Relaxed crystal structures

BaMg(SO4)2 (P-3), relaxed in r2SCAN:
{"group": "P-3", "cell": {"a": 5, "c": 7.484}, "sites": [["Ba", "1a", 0, 0, 0], ["Mg", "1b", 0, 0, 0.5], ["S", "2d", "1/3", "2/3", 0.2673], ["O", "2d", "1/3", "2/3", 0.0687], ["O", "6g", 0.0949, 0.3575, 0.3282]]}

MgBe(SO4)2 (P-4), relaxed in r2SCAN:
{"group": "P-4", "cell": {"a": 4.686, "c": 7.527}, "sites": [["Be", "1a", 0, 0, 0], ["Mg", "1d", 0.5, 0.5, 0.5], ["S", "2g", 0, 0.5, 0.2206], ["O", "4h", 0.1288, 0.2729, 0.1104], ["O", "4h", 0.22, 0.6319, 0.3328]]}

LiBS2O8 (P-4), relaxed in r2SCAN:
{"group": "P-4", "cell": {"a": 4.294, "c": 7.611}, "sites": [["B", "1a", 0, 0, 0], ["Li", "1d", 0.5, 0.5, 0.5], ["S", "2g", 0, 0.5, 0.2203], ["O", "4h", 0.1509, 0.2549, 0.0999], ["O", "4h", 0.2373, 0.6551, 0.3192]]}

NaBS2O8 (P222), relaxed in r2SCAN:
{"group": "P222", "cell": {"a": 7.835, "b": 4.823, "c": 3.792}, "sites": [["B", "1a", 0, 0, 0], ["Na", "1e", 0.5, 0.5, 0], ["S", "2j", 0.231, 0, 0.5], ["O", "4u", 0.1128, 0.16, 0.2385], ["O", "4u", 0.3259, 0.2122, 0.6756]]}
